Relaxed structures from a DFT study of Li on Ru's site at the coherent twin boundary on (10-12) in Ru (P63/mmc)

They can include metastable forms and reference structures, such as a clean host or a free molecule. Learned potentials proposed many of the starting structures, and made any amorphous part.

A guest at one site (LiRu263), relaxed in r2SCAN:
264
Lattice="8.1128 -6.3332 0 8.1128 6.3332 0 0 0 34.8499" pbc="T T T"
Ru 8.113 5.931 0.436
Ru 2.695 -0.389 0.464
Ru 5.406 -0.4 0.462
Ru 8.113 -0.411 0.461
Ru 10.819 -0.4 0.462
Ru 13.53 -0.389 0.464
Ru 5.402 -4.149 0.982
Li 8.113 -4.146 0.98
Ru 10.824 -4.149 0.982
Ru 5.39 2.188 0.979
Ru 8.113 2.182 0.98
Ru 10.836 2.188 0.979
Ru 4.057 -2.136 2.016
Ru 6.767 -2.127 2.039
Ru 9.459 -2.127 2.039
Ru 12.169 -2.136 2.016
Ru 6.761 4.188 2.017
Ru 9.464 4.188 2.017
Ru 1.358 0.45 2.561
Ru 14.868 0.45 2.561
Ru 4.055 0.453 2.557
Ru 6.762 0.458 2.557
Ru 9.464 0.458 2.557
Ru 12.171 0.453 2.557
Ru 5.418 -3.861 3.606
Ru 10.808 -3.861 3.606
Ru 8.113 -3.837 3.625
Ru 5.408 2.478 3.614
Ru 8.113 2.464 3.609
Ru 10.818 2.478 3.614
Ru 2.693 -1.258 4.098
Ru 5.405 -1.269 4.113
Ru 8.113 -1.28 4.096
Ru 10.821 -1.269 4.113
Ru 13.532 -1.258 4.098
Ru 8.113 5.063 4.108
Ru 1.351 0.72 5.192
Ru 4.055 0.721 5.191
Ru 6.759 0.719 5.188
Ru 9.467 0.719 5.188
Ru 12.17 0.721 5.191
Ru 14.875 0.72 5.192
Ru 4.06 -3.035 5.714
Ru 6.761 -3.031 5.721
Ru 9.465 -3.031 5.721
Ru 12.166 -3.035 5.714
Ru 6.763 3.301 5.722
Ru 9.463 3.301 5.722
Ru 2.704 -1.038 6.684
Ru 5.41 -1.043 6.682
Ru 8.113 -1.033 6.688
Ru 10.816 -1.043 6.682
Ru 13.521 -1.038 6.684
Ru 8.113 5.295 6.688
Ru 8.113 -4.636 7.33
Ru 2.705 1.697 7.331
Ru 5.409 1.705 7.332
Ru 8.113 1.686 7.319
Ru 10.816 1.705 7.332
Ru 13.52 1.697 7.331
Ru 4.057 -2.747 8.642
Ru 6.76 -2.744 8.645
Ru 9.466 -2.744 8.645
Ru 12.169 -2.747 8.642
Ru 1.351 -0.156 8.636
Ru 4.059 -0.158 8.634
Ru 6.754 -0.155 8.637
Ru 9.472 -0.155 8.637
Ru 12.166 -0.158 8.634
Ru 14.875 -0.156 8.636
Ru 6.761 3.589 8.645
Ru 9.465 3.589 8.645
Ru 8.113 -4.639 9.95
Ru 2.704 1.692 9.95
Ru 5.408 1.695 9.947
Ru 10.818 1.695 9.947
Ru 13.522 1.692 9.95
Ru 8.113 1.687 9.953
Ru 2.705 -1.033 10.586
Ru 5.408 -1.032 10.589
Ru 8.113 -1.029 10.586
Ru 10.817 -1.032 10.589
Ru 13.521 -1.033 10.586
Ru 8.113 5.301 10.588
Ru 4.057 -3.031 11.558
Ru 6.76 -3.03 11.557
Ru 9.465 -3.03 11.557
Ru 12.169 -3.031 11.558
Ru 6.761 3.303 11.557
Ru 9.465 3.303 11.557
Ru 1.352 0.721 12.09
Ru 4.056 0.721 12.09
Ru 6.76 0.722 12.091
Ru 9.465 0.722 12.091
Ru 12.169 0.721 12.09
Ru 14.873 0.721 12.09
Ru 2.704 -1.27 13.167
Ru 5.409 -1.269 13.168
Ru 8.113 -1.27 13.168
Ru 10.817 -1.269 13.168
Ru 13.521 -1.27 13.167
Ru 8.113 5.064 13.167
Ru 5.409 -3.859 13.664
Ru 8.113 -3.858 13.662
Ru 10.817 -3.859 13.664
Ru 5.409 2.475 13.663
Ru 8.113 2.475 13.663
Ru 10.817 2.475 13.663
Ru 1.352 0.456 14.72
Ru 4.057 0.456 14.721
Ru 6.761 0.456 14.721
Ru 9.465 0.456 14.721
Ru 12.169 0.456 14.721
Ru 14.874 0.456 14.72
Ru 4.056 -2.137 15.261
Ru 6.761 -2.137 15.262
Ru 9.465 -2.137 15.262
Ru 12.169 -2.137 15.261
Ru 6.761 4.196 15.261
Ru 9.465 4.196 15.261
Ru 5.408 -4.145 16.298
Ru 8.113 -4.146 16.299
Ru 10.817 -4.145 16.298
Ru 5.409 2.188 16.299
Ru 8.113 2.188 16.299
Ru 10.817 2.188 16.299
Ru 2.704 -0.396 16.818
Ru 5.409 -0.396 16.818
Ru 8.113 -0.397 16.818
Ru 10.817 -0.396 16.818
Ru 13.522 -0.396 16.818
Ru 8.113 5.937 16.817
Ru 4.056 -2.417 17.885
Ru 6.761 -2.417 17.885
Ru 9.465 -2.417 17.885
Ru 12.169 -2.417 17.885
Ru 6.761 3.917 17.885
Ru 9.465 3.917 17.885
Ru 6.761 -5.001 18.404
Ru 9.465 -5.001 18.404
Ru 4.056 1.333 18.404
Ru 6.761 1.333 18.404
Ru 9.465 1.333 18.404
Ru 12.169 1.333 18.404
Ru 2.704 -0.676 19.441
Ru 5.409 -0.676 19.441
Ru 8.113 -0.676 19.442
Ru 10.817 -0.676 19.441
Ru 13.521 -0.676 19.441
Ru 8.113 5.657 19.442
Ru 5.408 -3.269 19.982
Ru 8.113 -3.269 19.983
Ru 10.817 -3.269 19.982
Ru 5.408 3.064 19.983
Ru 8.113 3.064 19.982
Ru 10.817 3.064 19.983
Ru 1.352 1.045 21.04
Ru 4.057 1.045 21.04
Ru 6.76 1.045 21.04
Ru 9.465 1.045 21.04
Ru 12.169 1.045 21.04
Ru 14.874 1.045 21.04
Ru 4.056 -1.544 21.535
Ru 6.76 -1.544 21.534
Ru 9.465 -1.544 21.534
Ru 12.169 -1.544 21.535
Ru 6.761 4.789 21.535
Ru 9.465 4.789 21.535
Ru 5.409 -3.534 22.614
Ru 8.113 -3.534 22.614
Ru 10.817 -3.534 22.614
Ru 5.408 2.8 22.613
Ru 8.113 2.799 22.614
Ru 10.817 2.8 22.613
Ru 8.113 -6.115 23.145
Ru 2.705 0.219 23.144
Ru 5.409 0.218 23.145
Ru 8.113 0.218 23.143
Ru 10.817 0.218 23.145
Ru 13.521 0.219 23.144
Ru 4.056 -1.78 24.114
Ru 6.76 -1.78 24.114
Ru 9.466 -1.78 24.114
Ru 12.169 -1.78 24.114
Ru 6.76 4.554 24.114
Ru 9.465 4.554 24.114
Ru 6.761 -4.51 24.757
Ru 9.465 -4.51 24.757
Ru 4.056 1.823 24.757
Ru 6.761 1.822 24.755
Ru 9.464 1.822 24.755
Ru 12.169 1.823 24.757
Ru 5.408 -2.658 26.065
Ru 8.113 -2.656 26.065
Ru 10.817 -2.658 26.065
Ru 2.704 -0.068 26.07
Ru 5.409 -0.069 26.064
Ru 8.113 -0.063 26.075
Ru 10.817 -0.069 26.064
Ru 13.522 -0.068 26.07
Ru 5.41 3.676 26.065
Ru 8.113 3.676 26.065
Ru 10.816 3.676 26.065
Ru 8.113 6.265 26.064
Ru 6.761 -4.511 27.376
Ru 9.465 -4.511 27.376
Ru 4.058 1.823 27.376
Ru 6.761 1.821 27.371
Ru 9.465 1.821 27.371
Ru 12.168 1.823 27.376
Ru 4.056 -1.783 28.016
Ru 6.76 -1.785 28.017
Ru 9.466 -1.785 28.017
Ru 12.17 -1.783 28.016
Ru 6.762 4.547 28.017
Ru 9.464 4.547 28.017
Ru 8.113 -6.112 28.995
Ru 2.704 0.214 28.983
Ru 5.409 0.215 28.988
Ru 8.113 0.214 28.98
Ru 10.817 0.215 28.988
Ru 13.521 0.214 28.983
Ru 5.408 -3.536 29.519
Ru 8.113 -3.535 29.52
Ru 10.817 -3.536 29.519
Ru 5.411 2.794 29.515
Ru 8.113 2.805 29.527
Ru 10.814 2.794 29.515
Ru 4.059 -1.547 30.595
Ru 6.762 -1.549 30.595
Ru 9.464 -1.549 30.595
Ru 12.167 -1.547 30.595
Ru 6.76 4.787 30.597
Ru 9.466 4.787 30.597
Ru 1.354 1.041 31.088
Ru 4.058 1.044 31.092
Ru 6.76 1.039 31.086
Ru 9.466 1.039 31.086
Ru 12.167 1.044 31.092
Ru 14.871 1.041 31.088
Ru 5.406 -3.275 32.148
Ru 10.82 -3.275 32.148
Ru 8.113 3.058 32.148
Ru 8.113 -3.274 32.161
Ru 5.411 3.068 32.155
Ru 10.814 3.068 32.155
Ru 2.707 -0.681 32.684
Ru 5.418 -0.691 32.7
Ru 8.113 -0.678 32.689
Ru 10.808 -0.691 32.7
Ru 13.519 -0.681 32.684
Ru 8.113 5.666 32.698
Ru 6.767 -5.023 33.713
Ru 9.459 -5.023 33.713
Ru 4.06 1.328 33.722
Ru 6.759 1.33 33.728
Ru 9.466 1.33 33.728
Ru 12.166 1.328 33.722
Ru 4.056 -2.417 34.246
Ru 6.759 -2.415 34.241
Ru 9.467 -2.415 34.241
Ru 12.169 -2.417 34.246
Ru 6.763 3.914 34.244
Ru 9.463 3.914 34.244

A guest at one site (LiRu263), relaxed in r2SCAN:
264
Lattice="8.1128 -6.3332 0 8.1128 6.3332 0 0 0 34.8499" pbc="T T T"
Ru 2.724 -0.398 0.462
Ru 5.399 -0.397 0.461
Li 8.113 -0.4 0.459
Ru 10.826 -0.397 0.461
Ru 13.502 -0.398 0.462
Ru 8.113 5.939 0.461
Ru 5.406 -4.145 0.979
Ru 8.113 -4.134 0.98
Ru 10.82 -4.145 0.979
Ru 5.419 2.177 0.975
Ru 8.113 2.197 1.001
Ru 10.806 2.177 0.975
Ru 4.057 -2.141 2.015
Ru 6.759 -2.144 2.021
Ru 9.467 -2.144 2.021
Ru 12.169 -2.141 2.015
Ru 6.762 4.199 2.02
Ru 9.464 4.199 2.02
Ru 1.354 0.457 2.554
Ru 4.052 0.458 2.561
Ru 6.77 0.477 2.574
Ru 9.455 0.477 2.574
Ru 12.173 0.458 2.561
Ru 14.872 0.457 2.554
Ru 8.113 -3.858 3.616
Ru 5.419 -3.845 3.602
Ru 10.807 -3.845 3.602
Ru 5.406 2.478 3.615
Ru 8.113 2.465 3.602
Ru 10.819 2.478 3.615
Ru 2.701 -1.274 4.102
Ru 5.408 -1.265 4.106
Ru 8.113 -1.267 4.092
Ru 10.817 -1.265 4.106
Ru 13.524 -1.274 4.102
Ru 8.113 5.069 4.109
Ru 1.354 0.723 5.192
Ru 4.056 0.719 5.188
Ru 6.758 0.723 5.191
Ru 9.468 0.723 5.191
Ru 12.17 0.719 5.188
Ru 14.872 0.723 5.192
Ru 4.059 -3.029 5.716
Ru 6.761 -3.028 5.722
Ru 9.465 -3.028 5.722
Ru 12.167 -3.029 5.716
Ru 6.759 3.302 5.717
Ru 9.467 3.302 5.717
Ru 2.702 -1.029 6.689
Ru 5.407 -1.034 6.686
Ru 8.113 -1.029 6.682
Ru 10.819 -1.034 6.686
Ru 13.523 -1.029 6.689
Ru 8.113 5.292 6.683
Ru 8.113 -4.631 7.332
Ru 2.704 1.695 7.326
Ru 5.407 1.7 7.33
Ru 8.113 1.687 7.318
Ru 10.819 1.7 7.33
Ru 13.522 1.695 7.326
Ru 4.057 -2.747 8.646
Ru 6.759 -2.746 8.639
Ru 9.467 -2.746 8.639
Ru 12.168 -2.747 8.646
Ru 1.351 -0.155 8.64
Ru 4.057 -0.157 8.639
Ru 6.759 -0.157 8.638
Ru 9.467 -0.157 8.638
Ru 12.169 -0.157 8.639
Ru 14.874 -0.155 8.64
Ru 6.76 3.591 8.644
Ru 9.465 3.591 8.644
Ru 8.113 -4.636 9.944
Ru 2.704 1.693 9.949
Ru 5.408 1.695 9.947
Ru 8.113 1.694 9.944
Ru 10.817 1.695 9.947
Ru 13.522 1.693 9.949
Ru 2.704 -1.035 10.589
Ru 5.409 -1.034 10.589
Ru 8.113 -1.035 10.588
Ru 10.817 -1.034 10.589
Ru 13.522 -1.035 10.589
Ru 8.113 5.297 10.589
Ru 4.057 -3.032 11.558
Ru 6.76 -3.033 11.559
Ru 9.466 -3.033 11.559
Ru 12.169 -3.032 11.558
Ru 6.762 3.3 11.557
Ru 9.464 3.3 11.557
Ru 1.352 0.72 12.09
Ru 4.057 0.719 12.09
Ru 6.761 0.719 12.09
Ru 9.464 0.719 12.09
Ru 12.169 0.719 12.09
Ru 14.874 0.72 12.09
Ru 2.704 -1.271 13.169
Ru 5.409 -1.271 13.168
Ru 8.113 -1.271 13.168
Ru 10.817 -1.271 13.168
Ru 13.521 -1.271 13.169
Ru 8.113 5.063 13.167
Ru 5.408 -3.86 13.663
Ru 8.113 -3.86 13.663
Ru 10.817 -3.86 13.663
Ru 5.409 2.473 13.662
Ru 8.113 2.473 13.663
Ru 10.817 2.473 13.662
Ru 1.352 0.454 14.721
Ru 4.056 0.455 14.721
Ru 6.761 0.454 14.721
Ru 9.465 0.454 14.721
Ru 12.169 0.455 14.721
Ru 14.874 0.454 14.721
Ru 4.056 -2.139 15.262
Ru 6.761 -2.139 15.262
Ru 9.465 -2.139 15.262
Ru 12.169 -2.139 15.262
Ru 6.76 4.195 15.262
Ru 9.465 4.195 15.262
Ru 5.409 -4.147 16.299
Ru 8.113 -4.147 16.299
Ru 10.817 -4.147 16.299
Ru 5.409 2.186 16.299
Ru 8.113 2.186 16.298
Ru 10.817 2.186 16.299
Ru 2.704 -0.398 16.818
Ru 5.409 -0.398 16.818
Ru 8.113 -0.398 16.818
Ru 10.817 -0.398 16.818
Ru 13.521 -0.398 16.818
Ru 8.113 5.935 16.818
Ru 4.056 -2.418 17.885
Ru 6.761 -2.419 17.885
Ru 9.465 -2.419 17.885
Ru 12.169 -2.418 17.885
Ru 6.761 3.915 17.885
Ru 9.465 3.915 17.885
Ru 6.761 -5.003 18.405
Ru 9.465 -5.003 18.405
Ru 4.056 1.331 18.405
Ru 6.761 1.331 18.405
Ru 9.465 1.331 18.405
Ru 12.169 1.331 18.405
Ru 2.704 -0.678 19.442
Ru 5.409 -0.678 19.442
Ru 8.113 -0.677 19.442
Ru 10.817 -0.678 19.442
Ru 13.521 -0.678 19.442
Ru 8.113 5.656 19.442
Ru 5.408 -3.27 19.983
Ru 8.113 -3.271 19.983
Ru 10.817 -3.27 19.983
Ru 5.408 3.062 19.983
Ru 8.113 3.063 19.982
Ru 10.817 3.062 19.983
Ru 1.352 1.044 21.041
Ru 4.057 1.044 21.04
Ru 6.761 1.044 21.04
Ru 9.465 1.044 21.04
Ru 12.169 1.044 21.04
Ru 14.874 1.044 21.041
Ru 4.056 -1.545 21.535
Ru 6.761 -1.545 21.535
Ru 9.465 -1.545 21.535
Ru 12.169 -1.545 21.535
Ru 6.76 4.788 21.535
Ru 9.465 4.788 21.535
Ru 5.408 -3.536 22.614
Ru 8.113 -3.535 22.613
Ru 10.817 -3.536 22.614
Ru 5.408 2.798 22.614
Ru 8.113 2.799 22.614
Ru 10.817 2.798 22.614
Ru 8.113 -6.118 23.148
Ru 2.705 0.216 23.145
Ru 5.409 0.216 23.146
Ru 8.113 0.217 23.145
Ru 10.817 0.216 23.146
Ru 13.521 0.216 23.145
Ru 4.057 -1.782 24.115
Ru 6.761 -1.782 24.115
Ru 9.465 -1.782 24.115
Ru 12.169 -1.782 24.115
Ru 6.761 4.551 24.114
Ru 9.465 4.551 24.114
Ru 6.759 -4.511 24.756
Ru 9.466 -4.511 24.756
Ru 4.056 1.822 24.755
Ru 6.76 1.822 24.756
Ru 9.465 1.822 24.756
Ru 12.169 1.822 24.755
Ru 5.41 -2.658 26.067
Ru 8.113 -2.659 26.067
Ru 10.816 -2.658 26.067
Ru 2.704 -0.068 26.071
Ru 5.409 -0.068 26.064
Ru 8.113 -0.069 26.066
Ru 10.817 -0.068 26.064
Ru 13.522 -0.068 26.071
Ru 5.408 3.675 26.066
Ru 8.113 3.676 26.066
Ru 10.817 3.675 26.066
Ru 8.113 6.263 26.055
Ru 6.761 -4.516 27.372
Ru 9.464 -4.516 27.372
Ru 4.055 1.824 27.377
Ru 6.76 1.822 27.375
Ru 9.465 1.822 27.375
Ru 12.171 1.824 27.377
Ru 4.056 -1.785 28.019
Ru 6.762 -1.781 28.017
Ru 9.464 -1.781 28.017
Ru 12.169 -1.785 28.019
Ru 6.76 4.55 28.015
Ru 9.466 4.55 28.015
Ru 8.113 -6.112 28.997
Ru 2.702 0.212 28.981
Ru 5.407 0.216 28.986
Ru 8.113 0.218 28.986
Ru 10.818 0.216 28.986
Ru 13.524 0.212 28.981
Ru 5.409 -3.532 29.526
Ru 8.113 -3.536 29.515
Ru 10.817 -3.532 29.526
Ru 5.408 2.797 29.521
Ru 8.113 2.799 29.516
Ru 10.818 2.797 29.521
Ru 4.058 -1.544 30.6
Ru 6.76 -1.549 30.596
Ru 9.465 -1.549 30.596
Ru 12.167 -1.544 30.6
Ru 6.762 4.786 30.592
Ru 9.464 4.786 30.592
Ru 1.354 1.043 31.09
Ru 4.055 1.041 31.088
Ru 6.763 1.042 31.087
Ru 9.462 1.042 31.087
Ru 12.171 1.041 31.088
Ru 14.871 1.043 31.09
Ru 5.406 -3.271 32.145
Ru 10.82 -3.271 32.145
Ru 8.113 3.062 32.149
Ru 8.113 -3.262 32.158
Ru 5.419 3.05 32.157
Ru 10.807 3.05 32.157
Ru 2.705 -0.682 32.687
Ru 5.416 -0.675 32.699
Ru 8.113 -0.7 32.679
Ru 10.81 -0.675 32.699
Ru 13.521 -0.682 32.687
Ru 8.113 5.663 32.691
Ru 6.763 -5.006 33.726
Ru 9.462 -5.006 33.726
Ru 4.056 1.332 33.726
Ru 6.757 1.335 33.721
Ru 9.469 1.335 33.721
Ru 12.17 1.332 33.726
Ru 4.056 -2.42 34.245
Ru 6.768 -2.427 34.224
Ru 9.458 -2.427 34.224
Ru 12.169 -2.42 34.245
Ru 6.761 3.92 34.245
Ru 9.464 3.92 34.245
